Relaxed point defects in Mg2Ga2Te2S3 (P-3m1)

Each is one defect in a periodic cell, named by the atoms that it adds and removes. Nearby atoms may have rearranged, and its site needn't be the most stable one. Unless it was free, the lattice is the bulk crystal's, which may come from another functional.

Li in place of one Mg atom (Ga14LiMg13S21Te14, charge +1), loosely relaxed in r2SCAN+rVV10:
63
Lattice="7.8778 6.8224 0 -1.9695 10.2336 0 0 0 16.0082" pbc="T T T"
S 4.041 6.949 0.123
S 1.751 10.323 0.104
Li 0.032 2.668 1.233
Mg 3.746 9.245 1.234
Mg 2.102 12.669 1.244
Mg 5.999 5.612 1.37
Mg -0.132 8.966 1.378
Mg 1.975 5.709 1.483
Mg 5.938 12.404 1.479
S 3.988 4.601 2.699
S 1.931 8.02 2.682
S 3.875 11.361 2.658
S 5.87 14.622 2.716
S 0.042 4.586 2.773
S 1.05 0.935 2.968
S 6.813 7.794 2.978
Ga 3.964 11.31 4.839
Ga 0.022 4.512 4.947
Ga 3.958 4.529 4.887
Ga 1.969 7.904 4.859
Ga 5.93 14.667 4.906
Ga -0.192 11.289 5.138
Ga 6.121 7.878 5.161
Te 3.987 9.023 6.093
Te 1.944 12.424 6.093
Te 2 5.673 6.22
Te 5.876 12.425 6.232
Te 5.94 5.559 6.285
Te -0.001 8.969 6.272
Te 0.013 2.334 6.519
Te 0.01 4.567 9.822
Te 3.941 4.553 9.785
Te 1.976 7.986 9.79
Te 5.888 7.996 9.838
Te -0.007 11.385 9.82
Te 3.932 11.371 9.79
Te 5.899 14.813 9.777
Ga -0.011 2.297 11.139
Ga 1.982 5.718 11.09
Ga 5.887 5.706 11.091
Ga -0.01 9.106 11.088
Ga 3.904 9.126 11.143
Ga 1.967 12.523 11.095
Ga 5.896 12.543 11.052
S 5.971 12.571 13.242
S -0.013 2.312 13.339
S 2.013 5.71 13.286
S 5.879 5.724 13.281
S 0.005 9.136 13.278
S 3.905 9.122 13.341
S 1.984 12.483 13.286
Mg 4.049 11.444 14.418
Mg 3.951 4.521 14.467
Mg 0.031 4.602 14.492
Mg 1.915 7.956 14.487
Mg -0.029 11.4 14.544
Mg 5.905 14.84 14.46
Mg 5.902 7.977 14.58
S 3.983 13.662 15.931
S 2.084 3.496 16.002
S 0.041 6.783 15.983
S 5.803 10.293 15.993
S 5.89 16.953 15.972

P in place of one S atom (Ga14Mg14PS20Te14, charge +1), loosely relaxed in r2SCAN+rVV10:
63
Lattice="7.8778 6.8224 0 -1.9695 10.2336 0 0 0 16.0082" pbc="T T T"
S 2.165 3.399 0.044
S 0.054 6.801 0.03
S 3.946 6.793 0.012
S 2.081 10.184 0.009
S 4.068 13.574 0.002
S -1.879 10.078 0.06
Mg 0.146 2.166 1.39
Mg 1.993 5.58 1.499
Mg 5.951 5.703 1.502
Mg 0.014 9.088 1.516
Mg 2.081 12.527 1.488
Mg 3.727 8.924 1.614
Mg 5.968 12.768 1.607
S -0.052 4.478 2.605
S 5.909 8.02 2.611
S 4.059 11.305 2.613
S 4.009 4.554 2.731
S 0.111 11.357 2.706
S 1.859 7.834 2.784
S 5.922 14.903 2.832
Ga 0.021 4.508 4.815
Ga 5.955 7.949 4.821
Ga 3.999 11.337 4.828
Ga 3.991 4.538 4.926
Ga 0.053 11.346 4.899
Ga 1.97 7.921 4.985
Ga 5.946 14.786 5.028
Te 0.024 2.257 6.151
Te 1.956 5.622 6.199
Te 5.91 5.727 6.231
Te 3.981 9.08 6.156
Te 2.036 12.477 6.17
Te 5.945 12.461 6.182
Te 0.037 9.123 6.29
Te 3.804 4.613 9.737
Te 5.784 14.891 9.748
Te -0.174 4.623 9.825
Te 1.786 8.081 9.758
Te 5.754 8.068 9.842
Te 3.758 11.457 9.794
Te -0.333 11.556 10.094
Ga 1.831 5.785 11.028
Ga 5.757 5.751 11.048
Ga -0.161 9.19 11.136
Ga 3.742 9.171 11.071
Ga 1.801 12.606 11.108
Ga 5.736 12.651 11.056
Ga -0.433 2.535 11.434
S 5.892 5.519 13.242
S 2.1 5.803 13.223
S 5.933 12.53 13.248
S -0.015 9.083 13.327
S 3.918 9.135 13.264
S 1.905 12.51 13.305
P -0.103 2.303 13.693
Mg 5.711 7.648 14.432
Mg 3.898 11.451 14.37
Mg 3.938 4.491 14.531
Mg 0.217 4.841 14.456
Mg 1.987 8.019 14.519
Mg 5.947 14.755 14.542
Mg 0.079 11.287 14.652
S 6.516 9.892 15.358

P in place of one S atom (Ga14Mg14PS20Te14, charge +3), loosely relaxed in r2SCAN+rVV10:
63
Lattice="7.8778 6.8224 0 -1.9695 10.2336 0 0 0 16.0082" pbc="T T T"
S 3.897 6.722 0.045
S 0.051 6.843 0.02
S 2.086 10.139 0.047
Mg 0.198 2.168 1.48
Mg 5.921 5.7 1.541
Mg 0.048 9.091 1.566
Mg 2.104 12.487 1.551
Mg 5.985 12.706 1.597
Mg 2.065 5.643 1.715
Mg 3.744 8.941 1.703
S 0.001 4.483 2.603
S 5.934 8.025 2.587
S 4.079 11.308 2.628
S 4.03 4.503 2.745
S 0.13 11.337 2.724
S 5.93 14.9 2.746
S 1.875 7.869 2.851
Ga 0.023 4.52 4.831
Ga 5.947 7.963 4.816
Ga 0.052 11.355 4.932
Ga 3.995 11.355 4.851
Ga 3.991 4.531 4.955
Ga 5.948 14.814 4.962
Ga 1.971 7.939 5.063
Te 0.015 2.271 6.152
Te 1.962 5.616 6.218
Te 5.923 5.73 6.197
Te 4.003 9.1 6.177
Te 2.032 12.483 6.188
Te 5.948 12.497 6.154
Te 0.005 9.132 6.298
Te 3.638 11.307 9.648
Te 3.8 4.532 9.716
Te 1.736 7.973 9.696
Te 5.754 14.825 9.711
Te -0.127 4.506 9.779
Te 5.725 7.992 9.857
Te -0.392 11.48 10.199
Ga 5.659 12.489 10.752
Ga 1.85 5.714 11.017
Ga 5.739 5.664 11.042
Ga 3.665 9.066 11.021
Ga -0.176 9.064 11.128
Ga 1.806 12.53 11.083
Ga 7.367 9.304 11.429
S 5.756 12.278 13.04
S 6.068 5.589 13.234
S 2.401 5.865 13.158
S 3.923 9.091 13.207
S 0.026 8.994 13.319
S 1.893 12.485 13.289
P 7.031 10.626 13.522
Mg 4.163 4.448 14.513
Mg 2.048 8.022 14.508
Mg 3.769 11.316 14.477
Mg 5.654 7.645 14.571
Mg 6.016 14.793 14.636
Mg 0.2 11.168 14.699
Mg 0.919 4.948 14.783
S 6.144 10.042 15.354
S 0.052 0.054 15.912
S 2.149 3.273 16.002
S 4.106 13.57 15.952

P in place of one S atom (Ga14Mg14PS20Te14, atomic moments summing to 0.5 μB), relaxed in r2SCAN+rVV10:
63
Lattice="7.8778 6.8224 0 -1.9695 10.2336 0 0 0 16.0082" pbc="T T T"
S 1.956 3.435 0.003
S -0.015 6.839 0.008
S 3.915 6.83 0.001
S 7.85 6.824 -0.001
S 1.966 10.235 0.002
S 5.858 10.267 0.039
Mg -0.003 2.274 1.466
Mg 1.953 5.686 1.48
Mg 5.899 5.687 1.469
Mg -0.014 9.108 1.475
Mg 3.921 9.112 1.497
Mg 1.958 12.524 1.473
Mg 5.875 12.522 1.493
S -0.021 4.551 2.709
S 3.927 4.557 2.71
S 1.956 7.964 2.71
S 5.897 7.963 2.706
S -0.007 11.378 2.706
S 3.913 11.384 2.727
S 5.897 14.792 2.712
Ga 0.005 4.548 4.899
Ga 3.944 4.546 4.901
Ga 1.974 7.958 4.901
Ga 5.913 7.958 4.897
Ga 0.007 11.367 4.899
Ga 3.939 11.374 4.918
Ga 5.912 14.781 4.904
Te -0.002 2.276 6.2
Te 1.967 5.689 6.204
Te 5.903 5.689 6.206
Te -0.003 9.098 6.204
Te 3.935 9.095 6.207
Te 1.959 12.515 6.213
Te 5.91 12.513 6.212
Te 0.009 4.538 9.788
Te 3.949 4.539 9.797
Te 1.985 7.939 9.798
Te 5.928 7.953 9.776
Te 0.033 11.354 9.752
Te 3.96 11.36 9.794
Te 5.92 14.77 9.801
Ga 0.022 2.258 11.097
Ga 1.961 5.67 11.097
Ga 5.909 5.695 11.092
Ga 0.011 9.104 11.083
Ga 3.954 9.085 11.092
Ga 1.971 12.494 11.083
Ga 5.919 12.497 11.104
P 0.123 2.189 13.33
S 1.942 5.619 13.292
S 5.923 5.749 13.288
S 0.024 9.049 13.278
S 3.918 9.093 13.288
S 2.039 12.532 13.278
S 5.909 12.518 13.299
Mg 3.946 4.558 14.527
Mg 1.967 7.917 14.523
Mg 0.136 11.313 14.508
Mg 3.954 11.37 14.527
Mg 5.895 14.807 14.524
Mg -0.063 4.595 14.618
Mg 5.833 8.004 14.604
S 3.922 13.66 16.003

P in place of one S atom (Ga14Mg14PS20Te14, charge +2, atomic moments summing to 0.5 μB), loosely relaxed in r2SCAN+rVV10:
63
Lattice="7.8778 6.8224 0 -1.9695 10.2336 0 0 0 16.0082" pbc="T T T"
S 2.136 3.405 0.006
S 3.886 6.799 0.041
S -1.899 10.093 0.03
S 2.112 10.182 0.015
S 4.044 13.578 0.003
S 0.017 6.841 0.062
Mg 0.17 2.149 1.421
Mg 1.954 5.583 1.536
Mg 5.915 5.707 1.528
Mg 2.07 12.542 1.503
Mg -0.02 9.096 1.555
Mg 3.69 8.943 1.7
Mg 5.917 12.792 1.669
S -0.087 4.471 2.587
S 5.897 8.034 2.592
S 4.026 11.324 2.637
S 3.972 4.557 2.731
S 0.112 11.36 2.711
S 1.82 7.84 2.806
S 5.888 14.929 2.84
Ga -0.014 4.509 4.806
Ga 5.923 7.966 4.813
Ga 3.963 4.548 4.932
Ga 0.029 11.363 4.914
Ga 3.97 11.356 4.857
Ga 1.944 7.934 5.012
Ga 5.916 14.798 5.043
Te -0.013 2.27 6.134
Te 1.923 5.619 6.181
Te 5.882 5.75 6.214
Te 3.967 9.096 6.159
Te 2.007 12.494 6.174
Te 5.927 12.463 6.178
Te 0.004 9.138 6.287
Te 3.833 4.607 9.739
Te 1.844 8.047 9.742
Te -0.116 4.573 9.844
Te 3.829 11.432 9.781
Te 5.822 14.868 9.766
Te 5.823 8.062 9.857
Te -0.267 11.512 10.007
Ga 5.791 5.734 11.037
Ga 1.874 5.778 11.023
Ga -0.105 9.163 11.111
Ga 3.786 9.161 11.061
Ga 1.845 12.582 11.056
Ga 5.782 12.615 11.058
Ga -0.3 2.458 11.36
S 5.907 5.575 13.243
S 2.093 5.773 13.226
S -0.009 9.062 13.307
S 3.907 9.157 13.265
S 5.897 12.536 13.263
S 1.875 12.551 13.26
P 0.093 2.221 13.686
Mg 3.818 11.502 14.344
Mg 0.168 5.008 14.482
Mg 5.551 7.622 14.479
Mg 1.986 8.017 14.523
Mg 3.947 4.495 14.551
Mg 5.932 14.773 14.555
Mg 0.195 11.205 14.688
S 6.679 9.791 15.184

Ni in place of one Ga atom (Ga13Mg14NiS21Te14, charge -1, atomic moments summing to 1.7 μB), loosely relaxed in r2SCAN+rVV10:
63
Lattice="7.8778 6.8224 0 -1.9695 10.2336 0 0 0 16.0082" pbc="T T T"
S 1.984 3.414 0.024
S 0.001 6.822 0.004
S 3.936 6.815 0.004
S 1.975 10.232 0.005
S 5.898 10.236 0.02
S 3.945 13.643 0.006
S 5.911 17.036 0.027
Mg 1.976 5.683 1.449
Mg 0.002 2.267 1.459
Mg 5.912 5.681 1.456
Mg -0.002 9.085 1.451
Mg 3.933 9.097 1.45
Mg 1.972 12.503 1.455
Mg 5.909 12.506 1.454
S 0.003 4.545 2.713
S 3.944 4.544 2.717
S 1.97 7.955 2.714
S 5.904 7.957 2.715
S 0.003 11.36 2.716
S 3.938 11.368 2.719
S 5.909 14.773 2.722
Ga 0.012 4.543 4.903
Ga 3.957 4.539 4.905
Ga 1.982 7.954 4.904
Ga 5.919 7.951 4.904
Ga 0.014 11.363 4.906
Ga 3.948 11.367 4.908
Ga 5.92 14.771 4.91
Te 0.003 2.272 6.208
Te 1.977 5.681 6.205
Te 5.913 5.683 6.216
Te 0.003 9.096 6.213
Te 3.943 9.095 6.211
Te 1.972 12.508 6.216
Te 5.91 12.502 6.216
Te -0.001 4.461 9.779
Te 3.946 4.565 9.834
Te 1.95 7.946 9.832
Te 5.993 8.01 9.791
Te -0.094 11.44 9.802
Te 3.93 11.374 9.84
Te 5.91 14.785 9.832
Ni -0.024 2.306 11.149
Ga 1.9 5.647 11.082
Ga 5.917 5.761 11.09
Ga 3.98 9.056 11.076
Ga -0.013 9.176 11.083
Ga 1.904 12.504 11.091
Ga 5.95 12.472 11.081
S 0.007 2.264 13.311
S 1.961 5.679 13.288
S 5.917 5.689 13.295
S 0.006 9.103 13.29
S 3.944 9.083 13.284
S 1.974 12.511 13.296
S 5.915 12.501 13.288
Mg 0.001 4.492 14.489
Mg 3.94 4.554 14.506
Mg 1.972 7.954 14.503
Mg 5.953 7.98 14.494
Mg -0.033 11.392 14.499
Mg 3.942 11.361 14.503
Mg 5.918 14.776 14.506

Ni in place of one Ga atom (Ga13Mg14NiS21Te14, charge +1), loosely relaxed in r2SCAN+rVV10:
63
Lattice="7.8778 6.8224 0 -1.9695 10.2336 0 0 0 16.0082" pbc="T T T"
S 3.915 6.816 0
S 5.872 10.266 0.016
Mg -0.017 2.29 1.478
Mg 1.954 5.724 1.493
Mg 5.867 5.674 1.484
Mg 0.01 9.117 1.488
Mg 3.933 9.122 1.503
Mg 1.979 12.49 1.488
Mg 5.885 12.522 1.493
S 3.904 4.535 2.691
S -0.005 4.568 2.692
S 1.969 7.981 2.718
S 5.9 7.953 2.69
S -0.008 11.386 2.696
S 3.936 11.383 2.731
S 5.902 14.809 2.687
Ga 3.938 4.549 4.889
Ga 0.008 4.557 4.885
Ga 1.984 7.966 4.912
Ga 5.914 7.963 4.882
Ga 0.012 11.377 4.89
Ga 3.948 11.374 4.924
Ga 5.915 14.791 4.885
Te -0.005 2.285 6.177
Te 1.965 5.688 6.202
Te 5.906 5.695 6.185
Te -0.002 9.108 6.193
Te 3.954 9.099 6.215
Te 1.968 12.522 6.204
Te 5.917 12.522 6.2
Te -0.014 11.474 9.687
Te 4.054 4.634 9.775
Te 2.036 7.928 9.776
Te 3.959 11.323 9.776
Te 6.017 14.718 9.77
Te 0.087 4.35 9.854
Te 6.181 8.02 9.935
Ga 2.031 5.647 11.135
Ga 0.063 9.15 11.068
Ga 4.038 9.051 11.13
Ga 5.971 12.415 11.108
Ga 2.019 12.545 11.075
Ni 0.208 2.231 11.184
Ga 6.059 5.647 11.153
S -0.225 2.321 13.192
S 1.951 5.682 13.311
S 5.915 5.687 13.323
S 0.005 9.145 13.256
S 3.914 9.108 13.308
S 1.95 12.524 13.261
S 5.905 12.515 13.289
Mg 3.923 4.548 14.547
Mg 1.945 7.974 14.542
Mg 3.925 11.392 14.545
Mg 5.917 14.803 14.544
Mg -0.046 4.585 14.6
Mg 5.834 7.975 14.616
Mg 0.025 11.367 14.572
S 1.906 3.387 15.947
S 0 0.06 15.958
S -0.012 6.865 15.996
S 1.973 10.248 16.003
S 3.921 13.655 15.996

Ni in place of one Ga atom (Ga13Mg14NiS21Te14, charge -3), loosely relaxed in r2SCAN+rVV10:
63
Lattice="7.8778 6.8224 0 -1.9695 10.2336 0 0 0 16.0082" pbc="T T T"
S 1.973 3.414 0.039
S 3.921 6.803 0.025
S 0 6.854 0.038
S 1.99 10.223 0.026
S 5.89 10.238 0.038
S 3.935 13.643 0.024
S 5.9 17.029 0.045
Mg -0.005 2.257 1.443
Mg 1.965 5.679 1.442
Mg 5.9 5.673 1.448
Mg -0.005 9.076 1.445
Mg 3.931 9.088 1.442
Mg 1.964 12.489 1.442
Mg 5.913 12.496 1.445
S 0 4.531 2.737
S 3.931 4.53 2.739
S 5.9 7.946 2.741
S -0.004 11.351 2.737
S 3.936 11.362 2.737
S 5.897 14.765 2.738
S 1.97 7.948 2.751
Ga 0.012 4.537 4.936
Ga 3.952 4.526 4.938
Ga 1.988 7.94 4.948
Ga 5.914 7.944 4.941
Ga 3.943 11.348 4.934
Ga 0.009 11.356 4.936
Ga 5.908 14.763 4.935
Te 0.003 2.255 6.244
Te -0.004 9.078 6.243
Te 5.908 12.486 6.246
Te 1.973 5.667 6.261
Te 5.911 5.671 6.258
Te 3.946 9.085 6.263
Te 1.971 12.488 6.257
Te 0.002 4.451 9.828
Te 3.926 4.527 9.84
Te 1.98 7.943 9.804
Te 6.001 7.989 9.833
Te -0.054 11.397 9.818
Te 5.902 14.78 9.843
Te 3.962 11.381 9.856
Ni 0.028 2.27 10.986
Ga 4.004 9.038 11.05
Ga 1.887 5.643 11.056
Ga 5.895 5.767 11.07
Ga 0.012 9.163 11.059
Ga 1.893 12.457 11.087
Ga 5.993 12.464 11.082
S -0.001 2.244 13.218
S 1.958 5.679 13.288
S 5.902 5.667 13.298
S 0.009 9.079 13.29
S 3.927 9.07 13.285
S 1.972 12.502 13.313
S 5.916 12.504 13.313
Mg 0.001 4.392 14.369
Mg 6.003 8.002 14.383
Mg -0.103 11.409 14.384
Mg 3.927 4.551 14.484
Mg 1.964 7.943 14.491
Mg 3.936 11.339 14.479
Mg 5.922 14.776 14.488

Ni in place of one Ga atom (Ga13Mg14NiS21Te14, charge -2, atomic moments summing to 0.9 μB), loosely relaxed in r2SCAN+rVV10:
63
Lattice="7.8778 6.8224 0 -1.9695 10.2336 0 0 0 16.0082" pbc="T T T"
S 1.988 3.417 0.045
S -0.001 6.835 0.023
S 3.924 6.811 0.021
S 1.978 10.234 0.022
S 5.892 10.243 0.041
S 3.945 13.644 0.02
S 5.903 17.028 0.049
Mg 0.002 2.263 1.446
Mg 1.972 5.685 1.436
Mg 5.911 5.684 1.444
Mg -0.003 9.084 1.439
Mg 3.931 9.096 1.439
Mg 1.968 12.501 1.447
Mg 5.913 12.505 1.445
S 0.005 4.541 2.73
S 3.943 4.546 2.728
S 1.969 7.955 2.731
S 5.902 7.958 2.733
S 0 11.358 2.733
S 3.937 11.369 2.731
S 5.906 14.771 2.735
Ga 0.016 4.54 4.92
Ga 3.963 4.539 4.915
Ga 1.984 7.953 4.919
Ga 5.92 7.952 4.923
Ga 0.014 11.362 4.923
Ga 3.95 11.365 4.919
Ga 5.921 14.77 4.922
Te 0.004 2.27 6.235
Te 1.982 5.679 6.225
Te 5.916 5.683 6.238
Te 0.003 9.095 6.233
Te 3.943 9.097 6.232
Te 1.974 12.507 6.234
Te 5.911 12.499 6.234
Te 0.006 4.454 9.779
Te 1.936 7.953 9.844
Te 5.988 8.022 9.813
Te -0.057 11.426 9.803
Te 3.959 11.38 9.849
Te 3.954 4.546 9.851
Te 5.902 14.789 9.86
Ni 0.012 2.298 11.077
Ga 1.896 5.637 11.07
Ga 5.906 5.787 11.085
Ga 3.983 9.052 11.07
Ga -0.016 9.194 11.08
Ga 1.904 12.478 11.085
Ga 5.981 12.456 11.076
S 0.017 2.228 13.286
S 1.955 5.671 13.291
S 5.908 5.684 13.303
S 0.01 9.096 13.298
S 3.936 9.081 13.294
S 1.99 12.51 13.304
S 5.927 12.495 13.297
Mg 0.001 4.42 14.422
Mg 5.99 8 14.429
Mg -0.052 11.411 14.438
Mg 3.934 4.553 14.494
Mg 1.97 7.946 14.495
Mg 3.947 11.354 14.49
Mg 5.921 14.777 14.493

Ni in place of one Ga atom (Ga13Mg14NiS21Te14, atomic moments summing to 0.9 μB), relaxed in r2SCAN+rVV10:
63
Lattice="7.8778 6.8224 0 -1.9695 10.2336 0 0 0 16.0082" pbc="T T T"
S -1.957 10.198 0.031
S 1.989 10.23 0.003
Mg 0.01 2.259 1.473
Mg 1.972 5.68 1.467
Mg 5.927 5.671 1.476
Mg -0.002 9.084 1.474
Mg 3.929 9.09 1.47
Mg 1.987 12.49 1.469
Mg 5.921 12.511 1.47
S 0.006 4.539 2.705
S 3.945 4.538 2.701
S 1.97 7.953 2.713
S 5.905 7.956 2.702
S 0.014 11.362 2.712
S 3.957 11.363 2.71
S 5.917 14.77 2.727
Ga 0.02 4.545 4.897
Ga 3.958 4.54 4.894
Ga 1.987 7.959 4.905
Ga 5.925 7.957 4.893
Ga 0.026 11.369 4.902
Ga 3.961 11.368 4.901
Ga 5.929 14.781 4.917
Te 0.009 2.273 6.196
Te 1.984 5.684 6.198
Te 5.912 5.691 6.202
Te 0.014 9.106 6.213
Te 3.953 9.097 6.204
Te 1.985 12.512 6.205
Te 5.918 12.505 6.207
Te 0.004 4.483 9.708
Te 3.993 4.658 9.808
Te 1.941 7.965 9.81
Te 3.907 11.394 9.811
Te -0.102 11.542 9.848
Te 5.937 14.829 9.807
Te 6.054 8.118 9.873
Ga 1.927 5.649 11.089
Ga 5.98 5.803 11.126
Ga 3.958 9.091 11.109
Ga 0.005 9.224 11.104
Ga 5.94 12.49 11.062
Ga 1.953 12.579 11.107
Ni -0.003 2.467 11.182
S 0.016 2.146 13.269
S 1.952 5.656 13.28
S 5.935 5.686 13.31
S 0.017 9.097 13.294
S 3.942 9.08 13.3
S 1.991 12.52 13.297
S 5.934 12.491 13.259
Mg -0.005 4.493 14.516
Mg 3.944 4.548 14.531
Mg 1.974 7.944 14.528
Mg 0.003 11.358 14.548
Mg 3.954 11.367 14.522
Mg 5.932 14.765 14.534
Mg 5.931 7.952 14.56
S 1.964 3.394 15.996
S 0.008 6.813 16.001
S 3.936 6.803 16.002
S 5.929 10.222 15.992
S 3.959 13.632 16.006

One Te vacancy (Ga14Mg14S21Te13), relaxed in HSE06+D3(BJ):
62
Lattice="-7.7854 -6.7424 0 9.7318 -3.3712 0 0 0 15.6212" pbc="T T T"
S -3.922 -6.735 0.02
S -1.946 -3.371 0.011
S 1.955 -3.4 0.02
S 5.859 -3.35 0.02
Mg 1.946 -7.866 1.391
Mg -1.938 -7.852 1.471
Mg -3.913 -4.468 1.472
Mg -0.013 -4.526 1.472
Mg 3.901 -4.51 1.471
Mg 7.819 -4.491 1.472
Mg 1.93 -1.123 1.471
S 0.046 -8.965 2.695
S 1.945 -5.671 2.695
S -5.884 -5.591 2.695
S -1.993 -5.614 2.703
S 5.867 -5.581 2.703
S 0.019 -2.29 2.703
S 3.893 -2.247 2.681
Ga 0.416 -8.778 4.854
Ga 3.501 -8.736 4.854
Ga 1.922 -6.085 4.854
Ga -2.084 -5.644 4.887
Ga 5.885 -5.487 4.887
Ga 0.091 -2.354 4.887
Ga 3.893 -2.247 4.859
Te -1.811 -7.936 6.122
Te 0.025 -4.669 6.129
Te 3.764 -4.577 6.122
Te -4.056 -4.429 6.129
Te 7.924 -4.386 6.129
Te 1.94 -0.971 6.122
Te -1.956 -5.618 9.447
Te 5.844 -5.61 9.447
Te 0.005 -2.256 9.447
Te 3.893 -2.247 9.439
Te 0.016 -8.976 9.477
Te -5.859 -5.611 9.477
Te 1.95 -5.64 9.477
Ga -1.956 -7.863 10.758
Ga 1.946 -7.866 10.813
Ga -3.893 -4.487 10.756
Ga -0.007 -4.499 10.756
Ga 3.9 -4.488 10.758
Ga 7.792 -4.499 10.756
Ga 1.949 -1.134 10.758
S -1.957 -7.861 12.939
S -3.893 -4.492 12.936
S -0.002 -4.496 12.936
S 3.902 -4.488 12.939
S 7.788 -4.496 12.936
S 1.947 -1.135 12.939
S 1.946 -7.866 12.988
Mg -0.02 -8.997 14.175
Mg -5.822 -5.632 14.175
Mg -1.951 -5.612 14.173
Mg 1.95 -5.597 14.175
Mg 5.847 -5.618 14.173
Mg -0.003 -2.255 14.173
Mg 3.893 -2.247 14.186
S -0.028 -6.73 15.616
S 3.918 -6.724 15.616
S 0.003 -0.031 15.616

One interstitial H atom (Ga14HMg14S21Te14, charge +1), loosely relaxed in r2SCAN+rVV10:
64
Lattice="7.8778 6.8224 0 -1.9695 10.2336 0 0 0 16.0082" pbc="T T T"
S 1.958 3.413 0.012
S 0.008 6.831 0.013
S 3.938 6.813 0.012
S 1.976 10.22 0.01
S 5.921 10.245 0.009
S 3.923 13.65 0.009
H -1.958 10.235 1.23
Mg 1.969 5.686 1.471
Mg 3.994 9.112 1.482
Mg 1.951 12.452 1.481
Mg 5.869 12.549 1.483
Mg 0.007 2.528 1.552
Mg 5.687 5.566 1.551
Mg 0.215 8.962 1.552
S 5.967 7.935 2.664
S -0.052 11.327 2.665
S 3.939 11.372 2.718
S 5.899 14.843 2.666
S 3.829 4.459 2.765
S -0.021 4.686 2.769
S 2.101 7.911 2.768
Ga 5.924 7.954 4.869
Ga 0.006 11.361 4.868
Ga 3.95 11.368 4.913
Ga 5.916 14.781 4.869
Ga 3.927 4.531 4.962
Ga 0.011 4.569 4.967
Ga 2.002 7.94 4.967
Te 0.007 2.262 6.185
Te 5.918 5.691 6.185
Te -0.007 9.097 6.185
Te 3.977 9.098 6.213
Te 1.953 12.478 6.213
Te 5.894 12.538 6.216
Te 1.973 5.685 6.28
Te 0.001 4.534 9.802
Te 3.949 4.561 9.805
Te 1.951 7.964 9.802
Te 5.909 7.96 9.814
Te -0.005 11.369 9.817
Te 3.935 11.373 9.777
Te 5.904 14.79 9.816
Ga -0.01 2.274 11.121
Ga 1.958 5.691 11.097
Ga 5.902 5.695 11.125
Ga -0.012 9.102 11.123
Ga 3.919 9.108 11.08
Ga 1.968 12.519 11.082
Ga 5.897 12.504 11.078
S 0.006 2.235 13.321
S 1.969 5.686 13.295
S 5.944 5.713 13.324
S -0.037 9.115 13.323
S 3.872 9.122 13.281
S 5.921 12.44 13.28
S 2.025 12.555 13.283
Mg 0.028 4.519 14.511
Mg 3.954 4.589 14.512
Mg 1.931 7.952 14.512
Mg 5.794 8.035 14.488
Mg 0.12 11.435 14.489
Mg 3.94 11.371 14.53
Mg 5.905 14.646 14.491
S -0.001 0 15.875

One interstitial H atom (Ga14HMg14S21Te14, charge -1), relaxed in r2SCAN+rVV10:
64
Lattice="7.8778 6.8224 0 -1.9695 10.2336 0 0 0 16.0082" pbc="T T T"
Mg 0.084 2.258 1.493
Mg 2.027 5.621 1.49
Mg 5.989 5.688 1.491
Mg 0.07 9.014 1.497
Mg 3.984 9.071 1.495
Mg 1.991 12.488 1.467
Mg 5.935 12.466 1.499
S 0.026 4.529 2.735
S 4.03 4.523 2.654
S 2.039 7.893 2.711
S 5.976 7.964 2.692
S 0.06 11.285 2.654
S 3.951 11.348 2.719
S 5.955 14.74 2.676
H 2.13 3.28 4.37
Ga 3.538 4.239 4.803
Ga 0.068 11.769 4.827
Ga 5.923 7.86 4.896
Ga 1.931 7.982 4.915
Ga 3.971 11.362 4.924
Ga 5.897 14.824 4.887
Ga 0.01 4.536 4.952
Te 5.794 5.591 6.083
Te -0.03 9.216 6.082
Te 3.961 9.067 6.169
Te 5.907 12.545 6.181
Te -0.061 2.262 6.25
Te 1.94 5.724 6.268
Te 2.105 12.427 6.405
Te 0.035 4.53 9.785
Te 3.975 4.524 9.783
Te 2.008 7.947 9.785
Te 5.939 7.933 9.777
Te 0.03 11.348 9.787
Te 3.986 11.345 9.801
Te 5.946 14.76 9.768
Ga 0.019 2.258 11.084
Ga 2.001 5.672 11.086
Ga 5.942 5.663 11.082
Ga 0.023 9.076 11.088
Ga 3.976 9.076 11.1
Ga 1.995 12.488 11.09
Ga 5.943 12.502 11.094
S 0.04 2.252 13.273
S 2.02 5.664 13.276
S 5.957 5.659 13.272
S 0.049 9.068 13.278
S 3.992 9.072 13.287
S 2.01 12.482 13.281
S 5.96 12.489 13.283
Mg 0.046 4.524 14.536
Mg 3.992 4.527 14.535
Mg 2.022 7.932 14.542
Mg 5.96 7.93 14.542
Mg 0.038 11.34 14.532
Mg 3.988 11.349 14.542
Mg 5.954 14.757 14.54
S 1.989 3.388 15.962
S 0.056 6.789 15.991
S 3.993 6.796 15.985
S -1.931 10.203 15.972
S 2.02 10.194 15.983
S 5.952 10.215 15.996
S 3.981 13.604 15.973
